Relaxed crystal structures

MnFe3Co2Rh2 (Pn-3m), relaxed in r2SCAN:
{"group": "Pn-3m", "origin": 1, "cell": {"a": 5.877}, "sites": [["Mn", "2a", 0, 0, 0], ["Fe", "6d", 0, 0.5, 0.5], ["Co", "4b", 0.25, 0.25, 0.25], ["Rh", "4c", 0.75, 0.75, 0.75]]}

MnFe5Rh2 (Pn-3m), relaxed in r2SCAN:
{"group": "Pn-3m", "origin": 1, "cell": {"a": 5.908}, "sites": [["Mn", "2a", 0, 0, 0], ["Fe", "6d", 0, 0.5, 0.5], ["Fe", "4b", 0.25, 0.25, 0.25], ["Rh", "4c", 0.75, 0.75, 0.75]]}

MnFe4CoRh2 (P4mm), relaxed in r2SCAN:
{"group": "P4mm", "cell": {"a": 2.932, "c": 11.835}, "sites": [["Mn", "1a", 0, 0, 0], ["Co", "1b", 0.5, 0.5, 0.1241], ["Fe", "1a", 0, 0, 0.2347], ["Fe", "1b", 0.5, 0.5, 0.3574], ["Fe", "1a", 0, 0, 0.4758], ["Rh", "1b", 0.5, 0.5, 0.6055], ["Fe", "1a", 0, 0, 0.7363], ["Rh", "1b", 0.5, 0.5, 0.8606]]}

MnFe5RhPt (P4mm), relaxed in r2SCAN:
{"group": "P4mm", "cell": {"a": 2.943, "c": 11.982}, "sites": [["Mn", "1a", 0, 0, 0], ["Pt", "1b", 0.5, 0.5, 0.1421], ["Fe", "1a", 0, 0, 0.2763], ["Fe", "1b", 0.5, 0.5, 0.3912], ["Fe", "1a", 0, 0, 0.5074], ["Fe", "1b", 0.5, 0.5, 0.623], ["Fe", "1a", 0, 0, 0.7423], ["Rh", "1b", 0.5, 0.5, 0.8658]]}

MnFe6CoRhPt (P4mm), relaxed in r2SCAN:
{"group": "P4mm", "cell": {"a": 2.912, "c": 14.902}, "sites": [["Mn", "1a", 0, 0, 0], ["Pt", "1b", 0.5, 0.5, 0.1159], ["Fe", "1a", 0, 0, 0.2253], ["Fe", "1b", 0.5, 0.5, 0.3179], ["Fe", "1a", 0, 0, 0.414], ["Co", "1b", 0.5, 0.5, 0.5059], ["Fe", "1a", 0, 0, 0.5983], ["Fe", "1b", 0.5, 0.5, 0.6938], ["Fe", "1a", 0, 0, 0.7897], ["Rh", "1b", 0.5, 0.5, 0.8906]]}

MnFe4CoRh2 (P4/mmm), relaxed in r2SCAN:
{"group": "P4/mmm", "cell": {"a": 2.927, "c": 11.888}, "sites": [["Mn", "1a", 0, 0, 0], ["Rh", "2h", 0.5, 0.5, 0.1382], ["Fe", "2g", 0, 0, 0.2614], ["Fe", "2h", 0.5, 0.5, 0.3852], ["Co", "1b", 0, 0, 0.5]]}

MnFe4CoRh2 (P4/nmm), relaxed in r2SCAN:
{"group": "P4/nmm", "origin": 1, "cell": {"a": 4.149, "c": 11.782}, "sites": [["Mn", "2a", 0, 0, 0], ["Rh", "2c", 0, 0.5, 0.1383], ["Rh", "2c", 0, 0.5, 0.8613], ["Fe", "4f", 0, 0, 0.2638], ["Co", "2c", 0, 0.5, 0.3827], ["Fe", "2c", 0, 0.5, 0.6171], ["Fe", "2b", 0, 0, 0.5]]}
